Relaxed structures from a DFT study of an O vacancy in a stack of monoclinic HfO2(010) between W(110) electrodes

They can include metastable forms and reference structures, such as a clean host or a free molecule. Learned potentials proposed many of the starting structures, and made any amorphous part.

A periodic cell (Hf56O111W75), relaxed in r2SCAN:
242
Lattice="10.59 0 0 -1.6816 10.0883 0 0.0803 -0.7164 30.0287" pbc="T T T"
W 6.126 7.533 0.008
W 5.546 2.225 0.099
W 8.528 5.498 0.13
W 0.764 6.129 0.07
W 3.327 6.847 0.075
W 3.213 4.207 0.172
W 4.1 0.437 2.169
W 6.834 1.12 2.162
W 9.545 1.792 2.16
W 1.654 2.45 2.195
W 4.369 3.135 2.246
W 7.089 3.818 2.236
W 9.808 4.464 2.22
W 7.353 6.503 2.223
W -0.532 7.173 2.229
W 2.183 7.85 2.231
W 4.889 8.531 2.181
W 7.62 9.185 2.178
W -0.269 9.858 2.169
W 1.906 5.142 2.258
W 4.666 5.833 2.265
W 8.072 0.117 4.402
W 0.188 0.791 4.43
W 2.889 1.461 4.439
W 5.611 2.128 4.434
W 8.324 2.803 4.428
W 5.871 4.827 4.45
W 6.133 7.525 4.431
W 8.84 8.188 4.436
W 0.939 8.871 4.439
W 3.666 9.538 4.42
W 0.436 3.472 4.46
W 3.148 4.149 4.486
W 8.585 5.498 4.462
W 0.695 6.179 4.471
W 3.407 6.849 4.46
W 6.83 1.133 6.624
W 9.569 1.78 6.646
W 4.926 8.55 6.633
W 4.116 0.467 6.657
W 4.377 3.157 6.692
W 7.109 3.827 6.678
W -0.746 4.508 6.707
W 1.903 5.147 6.711
W 4.66 5.855 6.66
W 7.381 6.505 6.685
W -0.542 7.163 6.717
W 2.181 7.861 6.673
W 7.602 9.184 6.657
W -0.269 9.867 6.682
W 1.658 2.48 6.751
W 8.361 2.853 8.718
W 3.35 6.883 8.729
W 3.207 4.219 8.846
W 3.675 9.558 8.796
W 8.048 0.154 8.906
W 0.051 0.743 8.856
W 2.961 1.487 8.921
W 5.643 2.127 8.892
W 5.904 4.861 8.881
W 6.095 7.517 8.859
W 0.862 8.911 8.884
W 0.648 6.213 8.983
W 8.812 8.177 8.965
W 0.476 3.49 9.107
W 8.572 5.463 9.089
O 2.302 3.033 10.298
O 2.604 0.136 10.622
O 0.067 1.881 10.561
O 4.494 4.799 10.567
O 3.628 9.515 10.82
O 7.966 0.069 10.884
O 5.567 7.54 10.854
O 5.899 2.392 11.013
Hf 7.317 8.516 11.425
Hf 7.823 3.503 11.499
Hf 1.966 8.655 11.53
Hf 3.969 2.958 11.564
Hf 0.995 0.759 11.933
Hf 0.118 5.74 11.906
Hf 5.443 5.931 12.018
Hf 6.362 0.587 12.081
O 1.813 6.87 12.508
O 2.659 1.804 12.665
O 7.942 1.881 12.721
O 7.142 6.902 12.718
O 9.233 4.421 12.817
O 8.517 9.527 12.889
O 6.61 4.436 13
O 4 4.436 13.05
O 1.235 4.522 13.107
O 0.576 9.396 13.094
O 3.18 9.517 13.193
O 5.158 1.952 13.3
O -0.8 6.898 13.321
O 5.846 9.441 13.281
O 4.42 6.914 13.436
O 0.089 1.825 13.452
Hf 2.7 5.802 14.04
Hf 8.951 0.769 14.11
Hf 8.106 5.797 14.055
Hf 3.579 0.755 14.159
Hf 0.096 3.539 14.521
Hf -0.751 8.573 14.518
Hf 5.345 3.588 14.591
Hf 4.511 8.588 14.629
O 8.94 2.51 15.204
O 2.749 7.518 15.237
O 8.123 7.524 15.212
O 3.655 2.499 15.274
O 6.798 4.948 15.537
O 2.334 -0.111 15.619
O 10.31 -0.115 15.63
O 1.52 4.941 15.614
O 9.462 4.95 15.617
O 4.984 -0.104 15.747
O 7.67 -0.08 15.685
O 4.15 4.951 15.691
O 1.001 2.505 16.038
O 6.296 2.476 15.999
O 0.153 7.534 16.023
O 5.46 7.539 16.073
Hf 2.723 3.562 16.72
Hf 8.02 3.573 16.661
Hf 1.882 8.587 16.725
Hf 7.211 8.595 16.691
Hf 0.993 0.767 17.134
Hf 6.303 0.759 17.148
Hf 0.143 5.8 17.121
Hf 5.426 5.817 17.157
O 2.731 1.809 17.816
O 8.024 1.853 17.782
O 7.171 6.873 17.833
O 1.861 6.877 17.857
O 3.992 4.437 18.217
O 6.637 4.401 18.17
O 9.297 4.443 18.164
O 3.185 9.434 18.243
O 8.476 9.484 18.164
O 1.351 4.432 18.273
O 0.526 9.466 18.268
O 5.836 9.473 18.281
O 0.083 1.851 18.625
O -0.767 6.87 18.62
O 5.41 1.797 18.672
O 4.531 6.865 18.672
Hf 8.938 0.829 19.238
Hf 3.641 0.771 19.312
Hf 2.774 5.822 19.32
Hf 8.081 5.81 19.277
Hf 5.366 3.549 19.705
Hf -0.718 8.563 19.739
Hf 4.545 8.622 19.749
Hf 0.083 3.572 19.75
O 3.628 2.502 20.384
O 8.9 2.557 20.377
O 2.902 7.506 20.526
O 8.155 7.518 20.489
O 6.757 4.916 20.619
O 7.659 -0.02 20.736
O 2.387 -0.132 20.781
O 10.312 -0.055 20.789
O 1.503 4.949 20.789
O 5.03 -0.09 20.894
O 4.112 4.907 20.873
O 9.445 4.961 20.893
O 0.994 2.5 21.224
O 0.244 7.513 21.195
O 5.602 7.548 21.243
O 6.218 2.603 21.34
Hf 7.208 8.795 21.754
Hf 2.717 3.534 21.927
Hf 8.01 3.622 21.874
Hf 1.918 8.609 21.943
Hf 1.03 0.74 22.31
Hf 5.286 5.845 22.259
Hf 6.232 0.853 22.416
Hf 0.168 5.804 22.368
O 2.76 1.796 22.954
O 8.001 1.855 22.979
O 7.011 5.283 23.062
O 1.823 6.921 23.158
O 5.839 9.378 23.289
O 8.474 9.353 23.296
O 9.373 4.298 23.441
O 1.401 4.403 23.434
O 0.528 9.457 23.446
O 3.182 9.513 23.41
O 4.045 4.446 23.458
O -0.899 6.894 23.702
O 0.152 1.704 23.809
O 4.5 6.914 23.766
O 5.341 1.927 23.919
Hf 8.908 0.651 24.403
Hf 3.56 0.773 24.571
Hf 8.293 5.634 24.643
Hf 2.77 5.8 24.567
Hf 4.572 8.655 24.936
Hf 0.066 3.38 24.98
Hf -0.656 8.611 25.035
Hf 5.136 3.496 25.197
O 7.356 0.159 25.61
O 9.077 2.204 25.625
O 6.726 4.774 25.601
O 3.405 2.508 25.719
O 2.356 -0.124 25.947
O 4.929 -0.048 25.942
O 1.335 4.945 25.906
O 8.63 7.177 25.939
O 3.122 7.393 25.926
O 10.119 -0.378 26.004
O 9.313 4.631 26.145
O 5.869 7.561 26.232
O 3.941 4.93 26.25
O 0.559 7.547 26.332
O 0.845 2.385 26.568
O 6.061 2.608 26.717
Hf 2.393 3.648 27.202
Hf 1.973 8.865 27.195
Hf 6.415 0.682 27.447
Hf 9.936 1.19 27.432
Hf 7.512 3.995 27.396
Hf -0.188 6.012 27.429
Hf 7.485 8.032 27.434
Hf 4.544 6.575 27.523
O 8.247 -0.332 27.897
O 8.197 2.107 27.917
O 4.017 8.703 27.862
O 5.998 5.187 28.193
O 8.503 5.929 28.227
O 0.629 4.322 28.32
O 4.494 0.79 28.439
O 2.327 2.359 28.79
W 2.995 0.669 29.897
W 3.723 8.682 29.901
W 8.164 -0.613 29.962
W 0.314 -0.032 29.962
W 8.376 2.165 29.955
W 0.514 2.678 29.965
W 5.831 4.142 30.019
W 8.957 7.416 29.961
W 1.024 8.111 29.953

A periodic cell (Hf56O111W75, net moment 1 μB), relaxed in r2SCAN:
242
Lattice="10.59 0 0 -1.6816 10.0883 0 0.0803 -0.7164 30.0287" pbc="T T T"
W 5.798 4.873 0.022
W 6.196 7.538 0.028
W 5.566 2.232 0.1
W 0.773 6.144 0.068
W 3.352 6.865 0.123
W 3.254 4.229 0.169
W 8.631 5.478 0.197
W 4.133 0.45 2.187
W 6.864 1.13 2.164
W 9.572 1.802 2.172
W 1.691 2.464 2.214
W 9.839 4.477 2.236
W 7.392 6.535 2.224
W 4.929 8.544 2.191
W 7.657 9.204 2.196
W -0.246 9.864 2.182
W 4.396 3.146 2.251
W 7.108 3.823 2.258
W 1.94 5.15 2.265
W 4.702 5.845 2.279
W -0.49 7.198 2.262
W 2.212 7.859 2.253
W 8.103 0.126 4.415
W 0.217 0.803 4.446
W 2.919 1.47 4.446
W 5.641 2.135 4.447
W 8.354 2.811 4.438
W 6.169 7.532 4.44
W 3.698 9.547 4.432
W 0.472 3.481 4.476
W 3.178 4.159 4.498
W 5.902 4.837 4.459
W 8.617 5.505 4.478
W 0.724 6.186 4.481
W 3.439 6.858 4.474
W 8.869 8.199 4.453
W 0.972 8.885 4.46
W 6.861 1.136 6.637
W 4.956 8.555 6.644
W 4.145 0.474 6.669
W 9.596 1.787 6.663
W 4.405 3.161 6.703
W 7.138 3.829 6.691
W -0.72 4.515 6.719
W 1.933 5.154 6.726
W 4.69 5.859 6.672
W 7.41 6.509 6.696
W -0.512 7.169 6.731
W 2.211 7.865 6.684
W 7.631 9.189 6.67
W -0.242 9.873 6.692
W 1.684 2.487 6.763
W 8.384 2.855 8.734
W 3.385 6.883 8.744
W 3.703 9.562 8.805
W 8.071 0.153 8.925
W 0.076 0.741 8.871
W 2.984 1.488 8.933
W 5.666 2.125 8.906
W 3.232 4.221 8.86
W 5.931 4.858 8.892
W 6.126 7.514 8.863
W 0.888 8.914 8.889
W 0.677 6.216 8.993
W 8.84 8.174 8.983
W 0.507 3.489 9.119
W 8.602 5.463 9.096
O 2.317 3.038 10.306
O 2.624 0.134 10.63
O 0.091 1.875 10.567
O 4.525 4.777 10.574
O 5.572 7.505 10.847
O 3.64 9.462 10.826
O 7.974 0.044 10.897
O 5.899 2.376 11.025
Hf 7.319 8.487 11.441
Hf 7.811 3.478 11.514
Hf 1.959 8.635 11.548
Hf 3.971 2.938 11.588
Hf 0.993 0.736 11.948
Hf 0.102 5.716 11.917
Hf 5.435 5.915 12.042
Hf 6.356 0.561 12.083
O 1.797 6.846 12.509
O 2.649 1.787 12.677
O 7.931 1.856 12.728
O 7.134 6.876 12.731
O 9.218 4.397 12.821
O 8.508 9.501 12.896
O 6.598 4.413 13.016
O 3.989 4.417 13.055
O 1.22 4.499 13.11
O 0.565 9.372 13.093
O 3.168 9.5 13.193
O 5.147 1.93 13.303
O -0.814 6.87 13.327
O 5.834 9.414 13.283
O 4.4 6.899 13.437
O 0.074 1.798 13.454
Hf 8.937 0.737 14.122
Hf 2.685 5.778 14.051
Hf 8.095 5.764 14.078
Hf 3.568 0.73 14.173
Hf 0.085 3.511 14.529
Hf -0.765 8.546 14.528
Hf 5.334 3.56 14.608
Hf 4.497 8.568 14.641
O 8.929 2.476 15.217
O 2.73 7.498 15.232
O 8.107 7.496 15.214
O 3.646 2.471 15.282
O 2.316 -0.142 15.616
O 10.289 -0.146 15.633
O 1.506 4.91 15.613
O 6.789 4.909 15.561
O 9.448 4.917 15.616
O 4.966 -0.127 15.744
O 7.649 -0.113 15.687
O 4.136 4.927 15.688
O 6.282 2.445 16.01
O 0.985 2.474 16.036
O 0.132 7.503 16.026
O 5.439 7.502 16.073
Hf 2.705 3.535 16.728
Hf 8.007 3.521 16.683
Hf 1.862 8.559 16.733
Hf 7.188 8.559 16.7
Hf 0.967 0.737 17.14
Hf 0.123 5.771 17.128
Hf 6.278 0.728 17.169
Hf 5.415 5.783 17.169
O 2.697 1.781 17.817
O 7.999 1.806 17.805
O 1.848 6.835 17.839
O 7.161 6.83 17.825
O 3.979 4.404 18.212
O 6.63 4.377 18.229
O 9.282 4.401 18.158
O 3.159 9.417 18.232
O 8.455 9.437 18.166
O 1.333 4.395 18.267
O 0.502 9.431 18.262
O 5.81 9.43 18.282
O 0.056 1.797 18.627
O 5.358 1.788 18.65
O -0.782 6.827 18.629
O 4.513 6.829 18.665
Hf 3.614 0.745 19.309
Hf 8.912 0.752 19.274
Hf 2.759 5.792 19.318
Hf 8.067 5.771 19.292
Hf 0.055 3.525 19.736
Hf 5.345 3.523 19.729
Hf -0.757 8.543 19.739
Hf 4.525 8.575 19.759
O 3.602 2.487 20.387
O 8.89 2.489 20.371
O 2.825 7.498 20.468
O 8.113 7.482 20.453
O 6.761 4.921 20.725
O 2.343 -0.145 20.768
O 7.63 -0.112 20.757
O 10.277 -0.123 20.811
O 1.487 4.919 20.779
O 4.987 -0.124 20.88
O 4.113 4.897 20.89
O 9.423 4.907 20.869
O 0.96 2.477 21.218
O 6.234 2.491 21.245
O 0.179 7.5 21.217
O 5.508 7.498 21.236
Hf 7.171 8.647 21.826
Hf 2.682 3.519 21.917
Hf 7.977 3.535 21.871
Hf 1.879 8.585 21.921
Hf 0.983 0.726 22.307
Hf 0.137 5.768 22.345
Hf 5.33 5.782 22.31
Hf 6.221 0.782 22.377
O 2.724 1.777 22.944
O 7.992 1.785 22.959
O 1.855 6.878 23.091
O 6.634 4.544 23.317
O 5.803 9.36 23.313
O 8.473 9.393 23.317
O 9.271 4.328 23.393
O 1.326 4.382 23.443
O 3.932 4.425 23.446
O 0.499 9.436 23.419
O 3.152 9.47 23.395
O 0.11 1.75 23.804
O -0.761 6.789 23.808
O 4.503 6.844 23.828
O 5.347 1.881 23.877
Hf 8.892 0.669 24.398
Hf 3.563 0.789 24.544
Hf 8.074 5.68 24.501
Hf 2.721 5.789 24.549
Hf -0.704 8.58 24.945
Hf 4.534 8.636 24.908
Hf -0.019 3.44 24.951
Hf 5.23 3.581 25.022
O 8.128 7.471 25.37
O 7.394 0.081 25.642
O 9.02 2.264 25.618
O 3.465 2.532 25.647
O 6.654 4.936 25.735
O 2.366 -0.139 25.912
O 4.928 -0.062 25.937
O 1.312 4.938 25.93
O 3.022 7.387 25.929
O 10.168 -0.291 26.084
O 9.197 4.801 26.16
O 3.946 4.928 26.237
O 5.703 7.566 26.292
O 0.408 7.542 26.361
O 0.833 2.416 26.512
O 6.096 2.635 26.609
Hf 2.445 3.589 27.128
Hf 7.409 8.239 27.142
Hf 1.918 8.837 27.144
Hf 6.371 0.724 27.407
Hf 7.461 4.017 27.386
Hf -0.143 5.92 27.439
Hf 9.951 1.282 27.459
Hf 4.484 6.544 27.544
O 8.193 -0.218 27.94
O 8.199 2.168 27.934
O 8.776 6.985 27.863
O 3.96 8.699 27.889
O 6.131 5.387 28.263
O 4.506 0.854 28.432
O 0.704 4.249 28.355
O 2.376 2.369 28.782
W 8.18 -0.617 29.935
W 3.023 0.689 29.898
W 8.964 7.416 29.868
W 3.75 8.692 29.896
W 0.333 -0.008 30.015
W 8.399 2.2 29.969
W 0.557 2.699 29.957
W 1.053 8.126 30.018

A periodic cell (Hf56O111W75), relaxed in r2SCAN:
242
Lattice="10.59 0 0 -1.6816 10.0883 0 0.0803 -0.7164 30.0287" pbc="T T T"
W 5.813 4.886 0.012
W 6.21 7.549 0.03
W 0.984 8.855 0.002
W 5.578 2.245 0.102
W 0.787 6.159 0.07
W 3.37 6.875 0.126
W 3.267 4.243 0.166
W 8.639 5.49 0.207
W 4.144 0.462 2.187
W 6.874 1.14 2.163
W 9.582 1.812 2.171
W 1.702 2.477 2.213
W 4.407 3.158 2.248
W -0.741 4.488 2.234
W 7.403 6.546 2.225
W 4.94 8.554 2.192
W 7.668 9.215 2.199
W -0.236 9.877 2.184
W 7.118 3.832 2.258
W 1.952 5.162 2.264
W 4.713 5.853 2.277
W -0.478 7.21 2.265
W 2.223 7.872 2.255
W 8.112 0.136 4.415
W 0.226 0.814 4.446
W 2.929 1.48 4.446
W 5.649 2.144 4.446
W 8.363 2.821 4.436
W 6.177 7.542 4.441
W 3.708 9.556 4.432
W 0.482 3.491 4.476
W 3.187 4.169 4.498
W 5.911 4.846 4.458
W 8.625 5.514 4.479
W 0.733 6.195 4.481
W 3.448 6.868 4.474
W 8.877 8.209 4.454
W 0.981 8.895 4.461
W 6.868 1.144 6.636
W 4.965 8.563 6.645
W 4.152 0.482 6.668
W 9.604 1.796 6.662
W 4.412 3.17 6.703
W 7.143 3.835 6.687
W -0.713 4.523 6.718
W 1.941 5.162 6.726
W 4.697 5.867 6.672
W 7.418 6.516 6.695
W -0.502 7.178 6.729
W 2.217 7.873 6.683
W 7.639 9.197 6.671
W -0.235 9.882 6.692
W 1.69 2.496 6.764
W 8.388 2.862 8.733
W 3.389 6.891 8.742
W 3.704 9.569 8.803
W 8.077 0.162 8.925
W 0.08 0.747 8.873
W 2.989 1.497 8.932
W 5.671 2.13 8.903
W 3.239 4.229 8.861
W 5.941 4.863 8.89
W 6.133 7.519 8.866
W 0.893 8.921 8.889
W 0.676 6.225 8.996
W 8.844 8.181 8.981
W 0.516 3.493 9.12
W 8.607 5.471 9.073
O 2.325 3.045 10.307
O 2.625 0.137 10.624
O 0.1 1.878 10.566
O 4.542 4.77 10.569
O 5.565 7.508 10.844
O 3.633 9.484 10.822
O 7.965 0.051 10.892
O 5.902 2.366 11.021
Hf 7.313 8.495 11.447
Hf 7.816 3.461 11.527
Hf 3.978 2.933 11.597
Hf 1.962 8.643 11.561
Hf 0.125 5.717 11.93
Hf 0.996 0.738 11.956
Hf 5.436 5.915 12.044
Hf 6.354 0.557 12.099
O 1.814 6.845 12.508
O 2.655 1.783 12.678
O 7.933 1.848 12.732
O 7.148 6.863 12.709
O 9.22 4.401 12.799
O 8.511 9.5 12.892
O 3.995 4.415 13.048
O 6.601 4.405 13.004
O 1.227 4.497 13.116
O 0.567 9.369 13.088
O 3.17 9.495 13.193
O 5.15 1.926 13.3
O -0.802 6.866 13.325
O 5.841 9.403 13.277
O 4.412 6.894 13.441
O 0.075 1.797 13.451
Hf 8.943 0.727 14.135
Hf 2.697 5.773 14.066
Hf 8.101 5.76 14.081
Hf 3.571 0.725 14.188
Hf 0.091 3.505 14.542
Hf -0.76 8.539 14.535
Hf 5.34 3.555 14.613
Hf 4.501 8.565 14.65
O 8.933 2.469 15.216
O 2.732 7.496 15.229
O 8.105 7.495 15.2
O 3.648 2.468 15.282
O 6.792 4.898 15.549
O 10.29 -0.153 15.63
O 2.314 -0.149 15.612
O 1.51 4.901 15.613
O 9.452 4.912 15.606
O 4.966 -0.13 15.74
O 7.649 -0.12 15.681
O 4.137 4.924 15.678
O 6.285 2.433 16.003
O 0.984 2.466 16.036
O 0.131 7.495 16.024
O 5.439 7.495 16.07
Hf 2.704 3.529 16.738
Hf 8.004 3.505 16.692
Hf 1.861 8.551 16.743
Hf 7.185 8.551 16.706
Hf 0.125 5.763 17.137
Hf 0.96 0.731 17.152
Hf 6.276 0.724 17.181
Hf 5.413 5.777 17.173
O 2.687 1.775 17.817
O 7.997 1.791 17.816
O 1.853 6.822 17.831
O 7.166 6.812 17.804
O 9.283 4.387 18.149
O 3.978 4.397 18.202
O 6.625 4.366 18.216
O 3.154 9.413 18.226
O 8.452 9.427 18.163
O 1.334 4.384 18.268
O 0.498 9.424 18.257
O 5.809 9.415 18.276
O 0.05 1.781 18.632
O 5.34 1.788 18.636
O -0.778 6.815 18.626
O 4.514 6.822 18.66
Hf 3.609 0.74 19.314
Hf 8.905 0.722 19.308
Hf 2.763 5.782 19.33
Hf 8.065 5.758 19.288
Hf 0.049 3.511 19.739
Hf 5.338 3.522 19.736
Hf -0.769 8.541 19.74
Hf 4.524 8.571 19.764
O 3.596 2.478 20.394
O 8.892 2.47 20.378
O 8.093 7.482 20.404
O 2.806 7.497 20.456
O 6.761 4.895 20.706
O 2.334 -0.148 20.767
O 7.619 -0.146 20.765
O 10.276 -0.146 20.826
O 1.476 4.919 20.781
O 4.972 -0.133 20.873
O 4.113 4.89 20.881
O 9.417 4.893 20.858
O 0.959 2.472 21.213
O 6.238 2.453 21.211
O 0.159 7.499 21.218
O 5.472 7.489 21.223
Hf 2.675 3.524 21.916
Hf 7.953 3.526 21.865
Hf 7.167 8.534 21.881
Hf 1.865 8.58 21.915
Hf 0.965 0.727 22.312
Hf 0.11 5.767 22.338
Hf 5.354 5.804 22.339
Hf 6.224 0.759 22.357
O 2.705 1.782 22.951
O 7.977 1.779 22.957
O 1.832 6.877 23.089
O 6.546 4.411 23.301
O 5.793 9.358 23.318
O 8.472 9.391 23.343
O 1.285 4.385 23.441
O 9.206 4.373 23.398
O 0.494 9.441 23.419
O 3.146 9.45 23.391
O 3.894 4.419 23.459
O 0.071 1.776 23.787
O -0.775 6.806 23.804
O 4.469 6.838 23.841
O 5.339 1.854 23.865
Hf 7.952 5.828 24.307
Hf 8.883 0.667 24.376
Hf 3.566 0.79 24.527
Hf 2.705 5.788 24.536
Hf -0.074 3.478 24.949
Hf -0.702 8.584 24.948
Hf 4.536 8.633 24.899
Hf 5.255 3.587 24.97
O 8.159 7.473 25.413
O 9.008 2.243 25.625
O 3.475 2.522 25.642
O 7.406 0.063 25.651
O 6.693 4.954 25.672
O 2.377 -0.143 25.914
O 4.937 -0.064 25.937
O 1.31 4.94 25.928
O 3.027 7.382 25.945
O 10.178 -0.285 26.105
O 3.954 4.924 26.235
O 9.233 4.723 26.282
O 5.712 7.561 26.295
O 0.421 7.541 26.366
O 0.827 2.432 26.493
O 6.117 2.645 26.579
Hf 2.455 3.577 27.091
Hf 7.413 8.245 27.146
Hf 1.93 8.833 27.128
Hf 7.485 4.033 27.32
Hf 6.382 0.74 27.386
Hf 9.954 1.306 27.427
Hf -0.143 5.911 27.418
Hf 4.493 6.53 27.527
O 8.198 -0.207 27.95
O 8.204 2.183 27.936
O 8.793 7.005 27.886
O 3.974 8.701 27.895
O 6.159 5.395 28.247
O 4.528 0.865 28.441
O 0.738 4.274 28.369
O 2.391 2.385 28.776
W 8.191 -0.608 29.936
W 3.033 0.704 29.894
W 8.977 7.427 29.873
W 3.762 8.702 29.888
W 0.345 0.002 30.025
W 8.409 2.217 29.962
W 0.57 2.711 29.956

A periodic cell (Hf56O112W75), relaxed in r2SCAN:
243
Lattice="10.59 0 0 -1.6816 10.0883 0 0.0803 -0.7164 30.0287" pbc="T T T"
W 0.267 0.715 -0.001
W 5.816 4.882 0.022
W 6.209 7.546 0.041
W 0.988 8.853 0.013
W 5.582 2.24 0.105
W 0.789 6.155 0.072
W 3.372 6.872 0.126
W 3.269 4.241 0.172
W 8.639 5.486 0.213
W 4.147 0.461 2.194
W 6.878 1.138 2.168
W 9.586 1.81 2.177
W 1.705 2.475 2.219
W -0.738 4.486 2.237
W 7.406 6.543 2.233
W 4.942 8.552 2.197
W 7.671 9.214 2.207
W -0.232 9.875 2.192
W 4.41 3.156 2.254
W 7.121 3.83 2.264
W 1.955 5.16 2.269
W 4.715 5.852 2.283
W -0.474 7.208 2.273
W 2.226 7.87 2.258
W 8.115 0.135 4.42
W 8.367 2.82 4.442
W 6.181 7.54 4.447
W 3.711 9.555 4.437
W 0.229 0.813 4.452
W 2.932 1.479 4.452
W 5.653 2.143 4.451
W 0.486 3.489 4.481
W 3.19 4.167 4.503
W 5.914 4.844 4.463
W 8.629 5.512 4.484
W 0.737 6.193 4.486
W 3.452 6.867 4.479
W 8.881 8.208 4.46
W 0.985 8.894 4.467
W 6.872 1.143 6.64
W 4.968 8.562 6.649
W 4.156 0.481 6.672
W 9.608 1.794 6.667
W 4.416 3.168 6.708
W 7.148 3.834 6.694
W -0.709 4.521 6.723
W 1.945 5.161 6.731
W 4.701 5.866 6.677
W 7.422 6.515 6.699
W -0.499 7.176 6.734
W 2.221 7.873 6.688
W 7.642 9.196 6.676
W -0.231 9.88 6.696
W 1.694 2.494 6.768
W 8.392 2.86 8.738
W 3.393 6.89 8.746
W 3.709 9.57 8.807
W 8.08 0.159 8.929
W 0.084 0.746 8.878
W 2.993 1.496 8.937
W 5.674 2.128 8.909
W 3.241 4.228 8.866
W 5.944 4.863 8.894
W 6.139 7.517 8.868
W 0.896 8.92 8.892
W 0.682 6.224 8.996
W 8.848 8.179 8.987
W 0.52 3.494 9.124
W 8.61 5.468 9.084
O 2.326 3.044 10.31
O 2.627 0.138 10.627
O 0.099 1.879 10.568
O 4.545 4.77 10.571
O 5.569 7.504 10.844
O 3.637 9.469 10.825
O 7.969 0.047 10.895
O 5.902 2.369 11.024
Hf 7.814 3.466 11.53
Hf 7.316 8.492 11.452
Hf 3.977 2.934 11.602
Hf 1.96 8.642 11.567
Hf 0.114 5.716 11.93
Hf 0.995 0.739 11.959
Hf 5.433 5.916 12.049
Hf 6.354 0.557 12.095
O 1.807 6.844 12.505
O 2.653 1.784 12.68
O 7.932 1.849 12.731
O 7.142 6.865 12.717
O 9.217 4.401 12.808
O 8.51 9.502 12.894
O 3.991 4.417 13.05
O 6.597 4.407 13.008
O 1.222 4.498 13.117
O 0.564 9.371 13.09
O 3.167 9.498 13.191
O 5.149 1.928 13.301
O -0.807 6.867 13.327
O 5.838 9.405 13.277
O 4.405 6.897 13.439
O 0.074 1.798 13.455
Hf 8.94 0.729 14.136
Hf 2.69 5.775 14.065
Hf 8.098 5.761 14.087
Hf 3.57 0.726 14.19
Hf 0.087 3.506 14.543
Hf -0.764 8.541 14.538
Hf 5.337 3.557 14.616
Hf 4.498 8.567 14.65
O 8.929 2.472 15.218
O 2.725 7.501 15.224
O 8.101 7.499 15.201
O 3.645 2.47 15.283
O 2.311 -0.147 15.614
O 10.287 -0.15 15.632
O 1.508 4.902 15.614
O 6.79 4.899 15.553
O 9.449 4.914 15.611
O 4.965 -0.127 15.737
O 7.645 -0.118 15.681
O 4.135 4.926 15.681
O 6.281 2.439 16.008
O 0.98 2.469 16.04
O 0.123 7.497 16.029
O 5.434 7.498 16.071
Hf 2.703 3.531 16.741
Hf 8.004 3.51 16.696
Hf 1.858 8.552 16.742
Hf 7.182 8.554 16.709
Hf 0.125 5.763 17.139
Hf 0.958 0.734 17.154
Hf 6.273 0.727 17.18
Hf 5.413 5.778 17.174
O 2.689 1.775 17.816
O 7.998 1.794 17.813
O 1.857 6.818 17.82
O 7.172 6.807 17.794
O 3.981 4.395 18.207
O 6.627 4.37 18.228
O 9.284 4.389 18.154
O 3.148 9.422 18.218
O 8.451 9.434 18.163
O 1.334 4.385 18.273
O 0.496 9.424 18.258
O 5.806 9.418 18.275
O 0.055 1.785 18.639
O 5.345 1.789 18.642
O -0.765 6.81 18.64
O 4.509 6.823 18.654
Hf 3.608 0.743 19.314
Hf 8.903 0.731 19.307
Hf 2.761 5.783 19.328
Hf 8.065 5.762 19.294
Hf 0.048 3.516 19.749
Hf 5.341 3.524 19.743
Hf -0.77 8.541 19.739
Hf 4.514 8.573 19.755
O 3.595 2.486 20.388
O 8.89 2.479 20.377
O 2.773 7.512 20.423
O 8.072 7.508 20.357
O 6.762 4.903 20.726
O 2.332 -0.146 20.765
O 7.615 -0.13 20.761
O 10.271 -0.141 20.832
O 1.479 4.92 20.785
O 4.969 -0.129 20.875
O 4.119 4.899 20.898
O 9.414 4.905 20.875
O 0.959 2.475 21.224
O 6.241 2.454 21.217
O 5.43 7.498 21.209
O 0.132 7.51 21.25
Hf 2.684 3.526 21.919
Hf 7.958 3.523 21.883
Hf 1.87 8.579 21.914
Hf 7.166 8.553 21.863
Hf 0.976 0.72 22.311
Hf 6.232 0.754 22.356
Hf 0.13 5.766 22.353
Hf 5.382 5.793 22.352
O 2.722 1.778 22.945
O 7.175 6.798 22.936
O 7.997 1.765 22.953
O 1.873 6.864 23.061
O 6.562 4.349 23.328
O 5.799 9.358 23.323
O 8.489 9.385 23.347
O 9.249 4.344 23.405
O 1.318 4.377 23.449
O 0.511 9.438 23.422
O 3.154 9.443 23.393
O 3.919 4.426 23.457
O 0.099 1.761 23.8
O 5.348 1.839 23.874
O -0.674 6.766 23.885
O 4.479 6.836 23.857
Hf 8.897 0.66 24.382
Hf 8.035 5.749 24.423
Hf 3.573 0.785 24.525
Hf 2.721 5.791 24.538
Hf -0.038 3.457 24.946
Hf 4.54 8.638 24.902
Hf 5.26 3.573 24.971
Hf -0.679 8.576 24.959
O 8.228 7.445 25.472
O 9.027 2.244 25.627
O 3.473 2.524 25.638
O 7.409 0.075 25.651
O 6.667 4.951 25.707
O 2.387 -0.145 25.917
O 4.944 -0.063 25.943
O 1.315 4.939 25.936
O 3.034 7.386 25.952
O 10.179 -0.29 26.107
O 9.212 4.754 26.224
O 3.956 4.925 26.243
O 5.736 7.572 26.301
O 0.432 7.554 26.422
O 0.839 2.424 26.507
O 6.117 2.639 26.593
Hf 2.463 3.578 27.097
Hf 1.943 8.845 27.144
Hf 7.439 8.236 27.168
Hf 7.471 4.022 27.344
Hf 6.391 0.732 27.392
Hf 9.961 1.296 27.432
Hf -0.142 5.905 27.417
Hf 4.504 6.536 27.522
O 8.213 2.18 27.939
O 8.778 6.951 27.926
O 3.987 8.7 27.901
O 8.206 -0.212 27.953
O 6.161 5.398 28.264
O 4.528 0.853 28.444
O 0.73 4.266 28.369
O 2.396 2.383 28.781
W 8.195 -0.61 29.941
W 3.035 0.702 29.901
W 8.982 7.426 29.895
W 3.766 8.701 29.895
W 8.413 2.212 29.967
W 0.577 2.708 29.96
